Relaxed crystal structures

TiTa2O7 (I-4m2), relaxed in r2SCAN:
{"group": "I-4m2", "cell": {"a": 3.84, "c": 17.758}, "sites": [["Ti", "2a", 0, 0, 0], ["Ta", "4f", 0, 0.5, 0.1425], ["O", "4f", 0, 0.5, 0.0224], ["O", "4e", 0, 0, 0.1132], ["O", "4e", 0, 0, 0.3568], ["O", "2c", 0, 0.5, 0.25]]}

PbTa2O6 (Amm2), relaxed in r2SCAN+rVV10:
{"group": "Amm2", "cell": {"a": 7.992, "b": 5.57, "c": 5.578}, "sites": [["Pb", "2a", 0, 0, 0.05], ["Ta", "4c", 0.2622, 0, 0.5357], ["O", "2a", 0, 0, 0.5166], ["O", "2b", 0.5, 0, 0.5244], ["O", "8f", 0.2389, 0.2475, 0.2723]]}

BaTa2O6 (P4/mmm), relaxed in r2SCAN+rVV10:
{"group": "P4/mmm", "cell": {"a": 3.959, "c": 8.068}, "sites": [["Ba", "1a", 0, 0, 0], ["Ta", "2h", 0.5, 0.5, 0.2648], ["O", "1c", 0.5, 0.5, 0], ["O", "1d", 0.5, 0.5, 0.5], ["O", "4i", 0, 0.5, 0.2427]]}

SnTa2O7 (I-4m2), relaxed in r2SCAN+rVV10:
{"group": "I-4m2", "cell": {"a": 3.863, "c": 18.364}, "sites": [["Sn", "2a", 0, 0, 0], ["Ta", "4f", 0, 0.5, 0.1463], ["O", "4f", 0, 0.5, 0.0297], ["O", "4e", 0, 0, 0.1174], ["O", "4e", 0, 0, 0.3533], ["O", "2c", 0, 0.5, 0.25]]}

HgTa2O6 (P-31m), relaxed in r2SCAN+rVV10:
{"group": "P-31m", "cell": {"a": 5.297, "c": 4.791}, "sites": [["Hg", "1a", 0, 0, 0], ["Ta", "2d", "1/3", "2/3", 0.5], ["O", "6k", 0.372, 0, 0.277]]}
